Relaxed point defects in Ca2Ti2O5Cl2 (I4/mmm)

Each is one defect in a periodic cell, named by the atoms that it adds and removes. Nearby atoms may have rearranged, and its site needn't be the most stable one. Unless it was free, the lattice is the bulk crystal's, which may come from another functional.

Cl in place of one Ca atom (Ca17Cl19O45Ti18, charge -2, atomic moments summing to 0.8 μB), loosely relaxed in r2SCAN+rVV10:
99
Lattice="11.1678 0 0 0 11.1678 0 5.5839 5.5839 12.1107" pbc="T T T"
O 3.646 3.632 0.021
O 7.52 3.576 0.032
O 11.167 3.693 0.002
O 11.162 7.443 0.007
O 7.849 7.626 0.048
O 3.29 7.604 0.052
Ti 3.713 3.719 1.793
Ti 7.469 3.707 1.8
Ti 11.176 3.718 1.797
Ti 3.66 7.482 1.784
Ti 7.507 7.482 1.781
Ti 11.173 7.46 1.802
Ti 3.723 11.17 1.753
Ti 7.455 11.167 1.757
Ti 11.175 11.18 1.796
O 5.584 7.478 2.184
O 3.725 1.852 2.339
O 5.589 3.727 2.267
O 3.699 5.609 2.269
O 7.478 5.605 2.254
O 11.176 5.592 2.334
O 3.701 9.33 2.343
O 11.176 9.327 2.342
O 1.87 11.186 2.322
O 5.588 11.169 2.276
O 9.312 11.182 2.317
O 7.456 1.845 2.354
O 11.175 1.869 2.358
O 1.857 3.721 2.373
O 9.328 3.718 2.371
O 1.834 7.469 2.434
O 9.344 7.468 2.418
O 7.473 9.33 2.352
Ca 5.591 5.625 3.637
Ca 5.588 1.858 3.747
Ca 5.586 9.307 3.71
Ca 1.879 1.859 3.817
Ca 9.306 1.855 3.82
Ca 1.866 5.595 3.783
Ca 9.312 5.595 3.773
Ca 1.856 9.341 3.815
Ca 9.323 9.338 3.808
Cl 3.813 3.813 4.809
Cl 7.372 3.808 4.811
Cl 11.167 3.763 4.937
Cl 3.767 7.448 4.887
Cl 7.408 7.445 4.883
Cl 3.778 11.123 4.881
Cl 7.403 11.124 4.888
Cl 11.171 11.177 4.913
Cl 11.166 7.465 4.98
Cl 9.007 13.153 6.836
Cl 13.335 13.163 6.799
Cl 9.27 5.594 7.104
Cl 13.049 5.592 7.099
Cl 5.58 12.993 7.116
Cl 5.578 5.562 7.167
Cl 5.575 9.278 7.172
Cl 9.27 9.294 7.238
Cl 13.052 9.296 7.234
Ca 11.158 14.859 8.082
Ca 7.442 7.41 8.334
Ca 14.873 7.406 8.334
Ca 11.16 7.517 8.335
Ca 7.482 11.15 8.336
Ca 14.829 11.144 8.345
Ca 7.436 14.841 8.302
Ca 14.879 14.844 8.3
Cl 11.212 12.265 8.681
O 11.158 5.528 9.638
O 7.408 9.228 9.747
O 14.911 9.214 9.748
O 7.392 13.03 9.717
O 14.911 13.031 9.704
O 9.388 14.772 9.658
O 12.929 14.779 9.662
O 5.571 14.868 9.749
O 7.463 5.496 9.761
O 14.855 5.5 9.763
O 5.578 7.363 9.763
O 9.299 7.374 9.756
O 13.016 7.367 9.756
O 5.568 11.132 9.774
O 11.164 9.259 9.951
O 9.108 11.141 10.051
O 13.24 11.123 10.117
Ti 9.327 5.532 10.249
Ti 5.574 5.534 10.3
Ti 12.992 5.527 10.254
Ti 5.576 9.272 10.296
Ti 9.316 9.312 10.322
Ti 13.011 9.297 10.339
Ti 5.571 13.001 10.301
Ti 9.261 12.989 10.406
Ti 13.053 12.983 10.402
O 11.153 12.916 10.896
O 5.584 16.737 12.107
O 9.337 16.689 12.063
O 12.995 16.692 12.069

Cl in place of one Ti atom (Ca18Cl19O45Ti17, charge +1), loosely relaxed in r2SCAN+rVV10:
99
Lattice="11.1678 0 0 0 11.1678 0 5.5839 5.5839 12.1107" pbc="T T T"
O 3.681 3.721 0.004
O 7.421 3.744 0.003
O 3.657 7.507 0.005
O 7.445 7.483 0.004
O 0.459 10.733 0.105
Cl 11.467 10.879 1.581
Ti 11.142 3.666 1.804
Ti 3.677 3.753 1.799
Ti 7.422 3.755 1.803
Ti 11.165 7.271 1.767
Ti 3.688 7.489 1.798
Ti 7.425 7.497 1.799
Ti 3.905 11.184 1.77
Ti 7.511 11.202 1.803
O 11.195 9.504 2.107
O 1.675 11.151 2.108
O 3.627 1.811 2.34
O 7.378 1.928 2.335
O 9.252 3.801 2.332
O 3.666 5.658 2.319
O 5.523 7.512 2.319
O 9.372 7.549 2.338
O 1.875 3.788 2.375
O 5.516 3.766 2.355
O 11.162 5.581 2.388
O 7.414 5.662 2.358
O 1.782 7.547 2.4
O 7.392 9.303 2.374
O 3.636 9.398 2.398
O 5.6 11.186 2.384
O 11.16 2.046 2.479
O 9.135 11.187 2.475
Ca 5.557 1.916 3.807
Ca 9.295 1.885 3.768
Ca 1.793 1.956 3.842
Ca 1.858 5.611 3.831
Ca 5.549 5.628 3.755
Ca 9.265 5.618 3.808
Ca 5.569 9.322 3.828
Ca 9.224 9.388 3.836
Ca 1.906 9.282 3.965
Cl 11.137 7.528 4.909
Cl 11.215 11.126 4.917
Cl 3.65 11.208 4.906
Cl 3.717 3.757 4.957
Cl 7.409 3.762 4.959
Cl 11.143 3.816 5.014
Cl 3.723 7.452 4.963
Cl 7.422 7.459 4.957
Cl 7.362 11.201 5.013
Cl 9.317 9.297 7.149
Cl 9.318 13.009 7.14
Cl 5.578 5.584 7.219
Cl 9.31 5.597 7.162
Cl 13.053 5.594 7.173
Cl 5.566 9.275 7.172
Cl 13.032 9.294 7.15
Cl 5.565 13.021 7.171
Cl 13.029 13.013 7.156
Ca 7.466 7.437 8.311
Ca 11.178 7.438 8.332
Ca 7.457 11.145 8.292
Ca 14.884 11.145 8.336
Ca 11.165 11.157 8.332
Ca 7.471 14.858 8.271
Ca 11.178 14.868 8.296
Ca 14.888 14.859 8.318
Ca 14.894 7.431 8.358
O 7.453 5.553 9.743
O 11.182 5.56 9.75
O 7.447 9.284 9.741
O 7.449 13.016 9.731
O 5.605 14.873 9.749
O 9.309 14.874 9.737
O 13.039 14.873 9.747
O 14.946 5.551 9.817
O 5.609 7.38 9.812
O 9.307 7.42 9.771
O 13.039 7.422 9.774
O 11.165 9.288 9.768
O 14.898 9.282 9.779
O 5.597 11.142 9.752
O 9.301 11.155 9.775
O 13.032 11.154 9.769
O 11.165 13.018 9.778
O 14.902 13.015 9.777
Ti 5.65 5.512 10.256
Ti 9.369 5.562 10.287
Ti 13.064 5.565 10.315
Ti 5.591 9.263 10.315
Ti 9.297 9.296 10.313
Ti 13.024 9.295 10.321
Ti 5.596 12.959 10.284
Ti 9.298 13.023 10.308
Ti 13.025 13.023 10.314
O 5.607 9.214 12.089
O 5.631 12.906 12.087
O 9.43 16.71 12.091
O 13.115 16.73 12.088

Cl in place of one Ti atom (Ca18Cl19O45Ti17, charge -1), loosely relaxed in r2SCAN+rVV10:
99
Lattice="11.1678 0 0 0 11.1678 0 5.5839 5.5839 12.1107" pbc="T T T"
O 7.441 3.75 0.009
O 7.46 7.457 0.002
O 7.441 11.144 0.068
Cl 10.464 10.711 1.315
Ti 11.127 7.343 1.732
Ti 11.163 3.676 1.807
Ti 3.727 3.773 1.795
Ti 7.447 3.766 1.818
Ti 3.713 7.498 1.788
Ti 7.433 7.481 1.808
Ti 3.669 11.217 1.785
Ti 7.335 11.189 1.878
O 11.098 9.468 2.142
O 3.787 1.954 2.306
O 1.888 3.812 2.313
O 5.576 7.471 2.334
O 1.772 7.559 2.293
O 3.754 9.313 2.329
O 7.426 1.906 2.366
O 5.594 3.819 2.379
O 9.259 3.815 2.365
O 11.148 5.619 2.361
O 3.698 5.666 2.358
O 7.45 5.656 2.382
O 9.322 7.53 2.366
O 7.404 9.313 2.398
O 2.038 11.236 2.42
O 11.133 2.062 2.472
O 5.565 11.204 2.452
O 9.165 11.147 2.589
Ca 1.833 1.881 3.705
Ca 1.842 9.447 3.7
Ca 5.561 1.925 3.822
Ca 9.347 1.908 3.815
Ca 1.853 5.641 3.767
Ca 5.562 5.642 3.795
Ca 9.305 5.63 3.812
Ca 5.541 9.327 3.825
Ca 9.249 9.333 3.941
Cl 3.692 3.763 4.948
Cl 3.672 7.495 4.927
Cl 11.197 7.54 4.885
Cl 7.445 3.766 4.987
Cl 11.196 3.808 5.011
Cl 7.421 7.454 4.99
Cl 3.716 11.184 5.029
Cl 7.403 11.186 5.03
Cl 11.195 11.168 5.013
Cl 9.35 5.61 7.139
Cl 9.321 9.264 7.149
Cl 5.573 13.017 7.141
Cl 9.334 13.011 7.141
Cl 5.548 5.581 7.158
Cl 13.055 5.604 7.197
Cl 5.566 9.249 7.184
Cl 13.039 9.245 7.208
Cl 13.031 13.026 7.181
Ca 7.48 14.842 8.24
Ca 7.451 7.419 8.313
Ca 7.451 11.128 8.292
Ca 11.185 11.136 8.3
Ca 14.885 11.126 8.302
Ca 11.19 14.874 8.317
Ca 14.878 14.869 8.321
Ca 11.193 7.413 8.367
Ca 14.907 7.388 8.406
O 7.491 5.528 9.639
O 5.609 14.813 9.631
O 7.459 9.286 9.748
O 5.587 11.133 9.713
O 9.321 11.139 9.728
O 7.464 12.986 9.733
O 14.887 12.998 9.743
O 9.325 14.846 9.729
O 11.19 5.548 9.779
O 5.616 7.386 9.804
O 9.312 7.422 9.761
O 13.043 7.404 9.829
O 11.178 9.277 9.765
O 14.893 9.273 9.776
O 13.036 11.14 9.767
O 11.18 12.993 9.756
O 13.031 14.864 9.785
O 14.921 5.521 9.879
Ti 5.586 12.956 10.243
Ti 5.688 5.444 10.286
Ti 9.324 5.554 10.292
Ti 5.593 9.228 10.309
Ti 9.308 9.291 10.306
Ti 13.034 9.291 10.325
Ti 9.31 13.007 10.295
Ti 13.029 13.007 10.31
Ti 13.052 5.55 10.373
O 16.698 12.921 12.049
O 6.011 16.292 11.999
O 9.277 5.576 12.059
O 5.575 9.225 12.082
O 9.323 9.347 12.098
O 9.306 13.035 12.094

Cl in place of one Ti atom (Ca18Cl19O45Ti17, charge -3), loosely relaxed in r2SCAN+rVV10:
99
Lattice="11.1678 0 0 0 11.1678 0 5.5839 5.5839 12.1107" pbc="T T T"
Cl 11.17 10.192 1.098
Ti 11.179 3.689 1.763
Ti 3.746 3.763 1.792
Ti 7.444 3.762 1.794
Ti 11.178 7.369 1.816
Ti 3.752 7.451 1.806
Ti 7.437 7.451 1.808
Ti 3.752 11.187 1.839
Ti 7.431 11.186 1.844
O 3.803 1.945 2.305
O 7.388 1.947 2.31
O 1.909 3.806 2.292
O 9.282 3.809 2.295
O 1.908 7.422 2.314
O 9.283 7.422 2.316
O 3.818 9.26 2.345
O 7.376 9.26 2.347
O 11.178 2.067 2.407
O 5.595 3.803 2.379
O 3.754 5.609 2.405
O 7.436 5.61 2.408
O 11.179 5.605 2.439
O 5.594 7.407 2.405
O 5.593 11.19 2.516
O 11.18 9.068 2.646
O 2.172 11.173 2.589
O 9.015 11.175 2.592
Ca 1.834 1.87 3.689
Ca 9.356 1.872 3.691
Ca 5.592 1.908 3.809
Ca 1.876 5.589 3.793
Ca 5.594 5.594 3.824
Ca 9.313 5.59 3.795
Ca 1.906 9.343 3.808
Ca 5.594 9.314 3.839
Ca 9.287 9.345 3.812
Cl 3.709 3.726 4.976
Cl 7.471 3.728 4.976
Cl 11.173 3.756 5.014
Cl 3.719 7.441 5.008
Cl 7.46 7.444 5.009
Cl 11.173 11.205 5.035
Cl 11.172 7.405 5.055
Cl 3.766 11.207 5.12
Cl 7.409 11.207 5.122
Cl 5.58 9.282 7.148
Cl 5.579 5.556 7.153
Cl 9.298 5.567 7.175
Cl 13.026 5.567 7.176
Cl 9.316 9.295 7.16
Cl 13.011 9.295 7.161
Cl 5.578 13.095 7.201
Cl 9.299 13.068 7.199
Cl 13.025 13.067 7.198
Ca 11.159 7.43 8.321
Ca 7.467 7.456 8.282
Ca 14.851 7.456 8.284
Ca 7.442 11.175 8.277
Ca 11.16 11.177 8.269
Ca 14.879 11.175 8.279
Ca 11.158 14.895 8.34
Ca 7.44 14.883 8.357
Ca 14.875 14.883 8.358
O 5.575 7.495 9.603
O 7.473 5.599 9.684
O 14.843 5.6 9.687
O 7.457 9.318 9.729
O 11.159 9.319 9.722
O 14.864 9.319 9.734
O 5.576 11.164 9.678
O 9.307 11.168 9.718
O 13.01 11.168 9.718
O 11.159 13.016 9.745
O 11.157 5.579 9.757
O 9.312 7.459 9.762
O 13.003 7.459 9.763
O 7.444 13.009 9.771
O 14.873 13.009 9.773
O 5.573 14.877 9.797
O 9.302 14.877 9.789
O 13.013 14.877 9.789
Ti 5.576 5.642 10.207
Ti 9.287 5.588 10.324
Ti 13.027 5.586 10.325
Ti 5.578 9.308 10.254
Ti 9.305 9.317 10.294
Ti 13.014 9.316 10.295
Ti 5.576 13.005 10.317
Ti 9.304 13.016 10.309
Ti 13.014 13.015 10.31
O 5.575 5.9 11.895
O 5.585 9.293 12.023
O 9.268 5.59 12.094
O 13.069 5.589 12.096
O 9.347 9.376 12.083
O 12.991 9.375 12.085
O 5.583 12.836 12.087
O 9.355 12.986 12.098
O 12.982 12.985 12.1

Cl in place of one Ti atom (Ca18Cl19O45Ti17, charge -5), relaxed in r2SCAN+rVV10:
99
Lattice="11.1678 0 0 0 11.1678 0 5.5839 5.5839 12.1107" pbc="T T T"
O 7.136 7.214 0.01
Cl 9.645 8.868 0.073
Ti 11.042 7.481 1.713
Ti 3.754 3.778 1.798
Ti 7.433 3.772 1.812
Ti 11.176 3.794 1.798
Ti 7.385 7.44 1.81
Ti 3.718 7.457 1.804
Ti 3.749 11.192 1.809
Ti 7.431 11.19 1.828
O 3.789 1.953 2.31
O 7.393 1.952 2.34
O 1.923 3.843 2.293
O 9.257 3.834 2.32
O 1.967 7.427 2.346
O 3.835 9.29 2.313
O 7.364 9.277 2.326
O 11.174 2.157 2.436
O 5.59 3.786 2.417
O 3.794 5.61 2.404
O 7.395 5.597 2.442
O 9.205 7.367 2.448
O 11.156 5.656 2.478
O 5.598 7.426 2.481
O 11.202 9.024 2.537
O 2.119 11.182 2.452
O 5.592 11.213 2.523
O 9.069 11.189 2.464
Ca 1.829 1.858 3.633
Ca 9.361 1.857 3.65
Ca 1.859 9.353 3.68
Ca 9.346 9.355 3.679
Ca 5.584 1.906 3.812
Ca 1.865 5.645 3.766
Ca 9.312 5.606 3.846
Ca 5.593 9.328 3.822
Ca 5.586 5.604 3.861
Cl 3.688 3.734 4.956
Cl 7.475 3.72 4.999
Cl 3.712 7.484 5.024
Cl 11.185 11.198 5.011
Cl 11.194 3.77 5.051
Cl 7.455 7.485 5.059
Cl 3.743 11.195 5.066
Cl 7.436 11.193 5.074
Cl 11.197 7.425 5.152
Cl 5.567 5.574 7.145
Cl 5.576 13.08 7.139
Cl 9.305 5.575 7.164
Cl 13.088 5.565 7.214
Cl 5.581 9.324 7.169
Cl 9.304 9.331 7.183
Cl 13.058 9.316 7.192
Cl 9.314 13.062 7.173
Cl 13.058 13.074 7.187
Ca 7.45 7.462 8.33
Ca 11.18 7.456 8.297
Ca 7.435 11.206 8.326
Ca 11.181 11.194 8.285
Ca 14.9 11.197 8.324
Ca 11.188 14.894 8.34
Ca 14.905 7.442 8.381
Ca 7.438 14.897 8.367
Ca 14.931 14.89 8.477
O 7.523 5.615 9.688
O 11.175 5.604 9.692
O 5.604 7.525 9.69
O 9.336 7.486 9.746
O 11.173 9.331 9.715
O 5.588 11.193 9.709
O 9.332 11.18 9.722
O 13.009 11.171 9.728
O 7.476 13.027 9.733
O 11.176 13.025 9.713
O 14.861 5.614 9.812
O 13.011 7.479 9.756
O 7.475 9.343 9.758
O 14.875 9.337 9.773
O 14.865 12.966 9.76
O 5.654 14.859 9.783
O 9.336 14.893 9.777
O 13.008 14.88 9.826
Ti 9.321 5.608 10.3
Ti 13.039 5.605 10.333
Ti 5.591 9.344 10.3
Ti 9.323 9.337 10.295
Ti 13.019 9.332 10.305
Ti 9.299 13.035 10.304
Ti 5.653 5.645 10.409
Ti 13.015 13.017 10.361
Ti 5.589 13.055 10.462
O 5.839 5.834 12.025
O 9.359 5.614 12.071
O 12.924 5.669 12.096
O 5.569 9.354 12.068
O 9.387 9.385 12.086
O 12.974 9.374 12.097
O 6.128 12.605 12.098
O 9.351 13.002 12.089

Cl in place of one Ti atom (Ca18Cl19O45Ti17, charge -2, atomic moments summing to 0.9 μB), loosely relaxed in r2SCAN+rVV10:
99
Lattice="11.1678 0 0 0 11.1678 0 5.5839 5.5839 12.1107" pbc="T T T"
O 0.006 7.34 0.004
Cl 11.012 10.367 1.163
Ti 3.746 3.745 1.794
Ti 7.454 3.745 1.796
Ti 11.183 3.664 1.77
Ti 11.181 7.331 1.824
Ti 3.751 7.442 1.81
Ti 7.447 7.442 1.812
Ti 3.739 11.17 1.824
Ti 7.412 11.169 1.821
O 3.798 1.916 2.301
O 7.409 1.907 2.31
O 1.912 3.784 2.299
O 9.285 3.783 2.308
O 1.89 7.424 2.34
O 9.311 7.431 2.343
O 11.179 2.041 2.409
O 5.603 3.777 2.37
O 3.754 5.599 2.397
O 7.452 5.601 2.393
O 11.182 5.575 2.433
O 5.604 7.404 2.386
O 3.809 9.247 2.353
O 7.402 9.259 2.351
O 11.19 9.149 2.527
O 2.117 11.141 2.502
O 5.595 11.168 2.473
O 9.089 11.151 2.499
Ca 1.842 1.836 3.678
Ca 9.364 1.852 3.696
Ca 5.596 1.887 3.793
Ca 1.884 5.571 3.805
Ca 5.6 5.579 3.813
Ca 9.315 5.572 3.807
Ca 1.903 9.345 3.81
Ca 5.598 9.304 3.828
Ca 9.303 9.334 3.821
Cl 3.717 3.71 4.966
Cl 7.472 3.714 4.965
Cl 11.177 3.737 5.016
Cl 3.731 7.44 5
Cl 7.459 7.441 4.997
Cl 11.176 7.431 5.006
Cl 7.438 11.201 5.047
Cl 11.177 11.198 5.02
Cl 3.763 11.202 5.069
Cl 5.581 5.554 7.168
Cl 9.3 5.575 7.178
Cl 13.025 5.575 7.176
Cl 5.588 9.314 7.152
Cl 9.31 9.308 7.166
Cl 13.018 9.308 7.164
Cl 5.584 13.077 7.21
Cl 9.293 13.055 7.203
Cl 13.031 13.056 7.204
Ca 11.159 7.444 8.322
Ca 7.462 7.462 8.281
Ca 14.855 7.465 8.275
Ca 7.44 11.18 8.306
Ca 11.161 11.18 8.289
Ca 14.883 11.181 8.3
Ca 11.158 14.893 8.33
Ca 7.434 14.89 8.359
Ca 14.881 14.888 8.355
O 5.571 7.489 9.615
O 7.447 5.606 9.715
O 14.86 5.608 9.709
O 7.45 9.317 9.74
O 11.159 9.321 9.736
O 14.867 9.319 9.738
O 5.575 11.177 9.725
O 9.302 11.174 9.739
O 13.014 11.175 9.74
O 11.159 5.584 9.755
O 9.307 7.458 9.761
O 13.009 7.457 9.762
O 7.435 13.024 9.783
O 11.158 13.028 9.762
O 14.88 13.024 9.783
O 5.572 14.903 9.838
O 9.296 14.888 9.78
O 13.019 14.889 9.782
Ti 5.567 5.66 10.22
Ti 9.288 5.591 10.316
Ti 13.016 5.591 10.315
Ti 5.576 9.314 10.267
Ti 9.302 9.316 10.3
Ti 13.017 9.317 10.301
Ti 5.575 13.021 10.325
Ti 9.301 13.023 10.313
Ti 13.015 13.023 10.314
O 5.545 5.974 11.96
O 5.581 9.273 12.034
O 9.27 5.575 12.087
O 13.04 5.578 12.097
O 9.339 9.356 12.089
O 13.008 9.353 12.091
O 9.334 13.002 12.104
O 13.008 13.002 12.106

Cl in place of one Ti atom (Ca18Cl19O45Ti17, charge -4, atomic moments summing to 0.8 μB), loosely relaxed in r2SCAN+rVV10:
99
Lattice="11.1678 0 0 0 11.1678 0 5.5839 5.5839 12.1107" pbc="T T T"
Cl 9.578 9.512 0.093
Ti 3.765 3.774 1.808
Ti 7.447 3.771 1.809
Ti 11.191 3.77 1.821
Ti 3.753 7.452 1.805
Ti 7.43 7.451 1.81
Ti 11.177 7.458 1.797
Ti 3.759 11.195 1.823
Ti 7.438 11.203 1.816
O 3.813 1.95 2.319
O 7.394 1.968 2.344
O 1.938 3.83 2.319
O 9.276 3.842 2.32
O 1.964 7.405 2.333
O 9.269 7.394 2.315
O 3.834 9.282 2.315
O 7.383 9.283 2.321
O 5.603 3.8 2.411
O 3.796 5.61 2.41
O 7.418 5.613 2.426
O 5.606 7.425 2.429
O 11.18 2.136 2.451
O 11.198 5.638 2.509
O 11.232 9.054 2.533
O 2.13 11.187 2.464
O 5.613 11.208 2.52
O 9.051 11.232 2.515
Ca 1.844 1.855 3.658
Ca 9.358 1.88 3.695
Ca 1.877 9.359 3.702
Ca 9.369 9.374 3.655
Ca 5.603 1.905 3.826
Ca 1.896 5.624 3.819
Ca 9.324 5.628 3.818
Ca 5.61 9.328 3.82
Ca 5.602 5.61 3.853
Cl 3.711 3.725 4.981
Cl 7.482 3.739 5.001
Cl 3.733 7.486 5.001
Cl 7.483 7.491 4.99
Cl 11.192 11.194 5.02
Cl 11.186 3.76 5.062
Cl 11.181 7.434 5.113
Cl 3.75 11.183 5.07
Cl 7.435 11.179 5.102
Cl 5.59 5.594 7.151
Cl 9.278 5.582 7.194
Cl 13.072 5.57 7.185
Cl 5.586 9.271 7.195
Cl 9.296 9.295 7.205
Cl 13.055 9.311 7.196
Cl 5.575 13.067 7.172
Cl 9.317 13.051 7.188
Cl 13.052 13.05 7.204
Ca 11.171 7.443 8.294
Ca 7.447 11.165 8.291
Ca 11.172 11.167 8.28
Ca 14.9 11.173 8.32
Ca 7.45 14.892 8.336
Ca 11.177 14.895 8.321
Ca 7.436 7.432 8.368
Ca 14.896 7.442 8.352
Ca 14.893 14.886 8.389
O 11.166 5.589 9.708
O 14.859 5.608 9.727
O 13.014 7.465 9.743
O 11.167 9.312 9.734
O 5.595 11.164 9.7
O 9.319 11.162 9.731
O 13.014 11.162 9.73
O 7.475 13.011 9.728
O 11.167 13.01 9.727
O 5.619 14.852 9.706
O 7.461 5.58 9.76
O 5.586 7.455 9.773
O 9.318 7.454 9.77
O 7.459 9.314 9.77
O 14.882 9.319 9.778
O 14.884 12.996 9.796
O 9.323 14.877 9.774
O 13.002 14.878 9.795
Ti 9.297 5.583 10.316
Ti 13.009 5.609 10.334
Ti 5.587 9.289 10.316
Ti 9.317 9.314 10.303
Ti 13.02 9.318 10.304
Ti 5.622 13 10.333
Ti 9.323 13.017 10.301
Ti 13.028 13.023 10.317
Ti 5.563 5.541 10.377
O 5.654 5.586 12.091
O 9.343 5.596 12.082
O 12.824 5.795 12.082
O 5.593 9.344 12.082
O 9.373 9.375 12.093
O 12.988 9.367 12.094
O 5.844 12.78 12.072
O 12.918 12.933 12.103
O 9.362 12.988 12.09

Ca in place of one O atom (Ca19Cl18O44Ti18, charge +2), loosely relaxed in r2SCAN+rVV10:
99
Lattice="11.1678 0 0 0 11.1678 0 5.5839 5.5839 12.1107" pbc="T T T"
O 3.73 0.018 0.014
O 7.561 0.14 0.021
O 7.545 3.591 0.013
O 3.695 3.694 0.013
O 3.712 7.437 0.026
O 7.48 7.443 0.028
O 11.166 7.44 0.021
Ca 9.291 1.862 0.116
Ti 3.697 3.714 1.813
Ti 7.383 3.756 1.836
Ti 11.217 3.834 1.78
Ti 3.727 7.443 1.821
Ti 7.478 7.454 1.824
Ti 11.182 7.456 1.83
Ti 11.259 11.084 1.793
Ti 3.753 11.178 1.814
Ti 7.432 11.152 1.847
O 9.374 3.564 2.217
O 9.358 11.34 2.225
O 7.426 1.883 2.343
O 5.579 3.755 2.342
O 3.768 1.86 2.389
O 1.856 3.655 2.369
O 3.709 5.582 2.364
O 7.503 5.567 2.368
O 11.183 5.609 2.405
O 9.327 7.443 2.397
O 1.87 7.46 2.387
O 5.607 7.45 2.36
O 3.717 9.331 2.368
O 7.503 9.324 2.358
O 11.163 9.297 2.393
O 1.862 11.244 2.376
O 5.596 11.156 2.359
Ca 5.589 1.871 3.834
Ca 9.312 1.873 3.84
Ca 5.585 5.604 3.823
Ca 1.895 9.308 3.848
Ca 5.586 9.298 3.823
Ca 9.33 9.306 3.847
Ca 1.92 1.867 3.881
Ca 1.888 5.599 3.85
Ca 9.329 5.593 3.852
Cl 7.47 3.741 4.917
Cl 11.175 3.707 4.925
Cl 7.471 11.163 4.91
Cl 11.173 11.192 4.91
Cl 3.746 3.749 4.976
Cl 3.746 7.452 4.993
Cl 7.449 7.453 4.97
Cl 11.189 7.453 5.005
Cl 3.749 11.154 4.99
Cl 9.317 13.025 7.146
Cl 5.587 5.567 7.207
Cl 9.316 5.566 7.161
Cl 13.031 5.572 7.204
Cl 5.59 9.312 7.206
Cl 9.317 9.313 7.158
Cl 13.028 9.31 7.204
Cl 5.594 13.026 7.174
Cl 13.022 13.026 7.165
Ca 7.463 7.435 8.295
Ca 11.163 7.436 8.317
Ca 14.885 7.437 8.294
Ca 7.461 11.18 8.317
Ca 11.152 11.176 8.328
Ca 14.889 11.169 8.328
Ca 7.456 14.867 8.324
Ca 11.157 14.869 8.329
Ca 14.891 14.881 8.338
O 7.457 5.577 9.769
O 11.167 5.574 9.78
O 14.887 5.613 9.837
O 5.57 7.438 9.754
O 9.31 7.434 9.761
O 13.043 7.44 9.817
O 7.455 9.297 9.755
O 11.164 9.3 9.78
O 14.884 9.266 9.822
O 5.583 11.155 9.784
O 9.305 11.158 9.783
O 13.027 11.162 9.789
O 7.44 13.02 9.783
O 11.171 13.021 9.789
O 14.886 13.021 9.776
O 5.582 14.889 9.796
O 9.306 14.88 9.783
O 13.029 14.884 9.793
Ti 5.625 5.569 10.286
Ti 9.308 5.575 10.325
Ti 13 5.553 10.306
Ti 5.618 9.31 10.273
Ti 9.298 9.292 10.323
Ti 12.993 9.329 10.298
Ti 5.583 13.02 10.335
Ti 9.301 13.018 10.337
Ti 13.03 13.022 10.337
O 16.674 5.828 12.091
O 16.665 9.07 12.081

Ca in place of one O atom (Ca19Cl18O44Ti18, charge +4), loosely relaxed in r2SCAN+rVV10:
99
Lattice="11.1678 0 0 0 11.1678 0 5.5839 5.5839 12.1107" pbc="T T T"
O 3.657 0.047 0.034
O 7.595 3.561 0.048
O 3.654 3.675 0.035
O 3.689 7.446 0.038
O 11.161 7.442 0.007
O 7.595 0.161 0.053
O 7.51 7.446 0.051
Ti 11.23 3.967 1.72
Ti 11.232 10.935 1.722
Ti 3.683 3.695 1.812
Ti 3.708 7.456 1.814
Ti 7.508 7.456 1.827
Ti 11.179 7.452 1.783
Ti 3.687 11.211 1.811
Ti 7.398 3.716 1.852
Ti 7.4 11.19 1.855
O 9.572 3.377 2.228
O 9.573 11.529 2.227
O 5.592 3.735 2.285
O 3.661 5.546 2.347
O 5.62 7.459 2.322
O 5.593 11.178 2.286
O 3.743 1.87 2.441
O 7.477 1.87 2.427
O 1.738 3.538 2.386
O 7.584 5.528 2.355
O 11.161 5.633 2.38
O 1.846 7.455 2.374
O 9.347 7.455 2.419
O 11.16 9.271 2.383
O 3.661 9.364 2.351
O 7.582 9.379 2.357
O 1.74 11.372 2.381
Ca 5.59 5.609 3.767
Ca 5.59 9.307 3.77
Ca 5.591 1.87 3.854
Ca 1.886 5.602 3.888
Ca 9.333 5.624 3.94
Ca 1.886 9.306 3.89
Ca 9.333 9.286 3.941
Ca 9.263 1.866 4.034
Ca 1.981 13.033 4.073
Cl 11.186 3.702 4.925
Cl 7.44 3.77 4.904
Cl 3.759 7.456 4.943
Cl 7.422 7.455 4.943
Cl 7.442 11.142 4.907
Cl 11.187 11.199 4.928
Cl 3.776 3.78 4.967
Cl 11.21 7.452 4.997
Cl 3.775 11.128 4.968
Cl 9.32 5.567 7.139
Cl 9.32 9.309 7.138
Cl 5.586 13.024 7.149
Cl 9.305 13.025 7.131
Cl 5.577 5.579 7.226
Cl 13.018 5.567 7.202
Cl 5.575 9.296 7.223
Cl 13.018 9.307 7.201
Cl 13.029 13.024 7.152
Ca 7.465 7.437 8.281
Ca 11.163 7.433 8.339
Ca 14.864 7.438 8.295
Ca 7.461 11.175 8.296
Ca 11.15 11.166 8.339
Ca 14.872 11.159 8.324
Ca 7.46 14.866 8.302
Ca 11.152 14.873 8.344
Ca 14.872 14.88 8.327
O 7.459 5.576 9.74
O 7.461 9.296 9.733
O 11.161 5.576 9.811
O 14.875 5.608 9.841
O 5.553 7.439 9.796
O 9.301 7.434 9.769
O 11.158 9.294 9.804
O 14.875 9.263 9.848
O 5.578 11.17 9.754
O 9.297 11.155 9.788
O 13.02 11.163 9.804
O 7.438 13.017 9.767
O 11.165 13.018 9.798
O 14.877 13.018 9.768
O 5.578 14.871 9.759
O 9.298 14.883 9.79
O 13.023 14.882 9.811
O 13.047 7.44 9.86
Ti 5.624 5.545 10.219
Ti 5.629 9.331 10.216
Ti 12.993 5.548 10.325
Ti 9.295 5.578 10.329
Ti 9.294 9.292 10.328
Ti 12.988 9.332 10.318
Ti 5.579 13.02 10.298
Ti 9.296 13.018 10.339
Ti 13.027 13.022 10.35
O 16.687 5.717 12.049
O 16.687 9.165 12.047
Ca 14.922 7.445 12.051
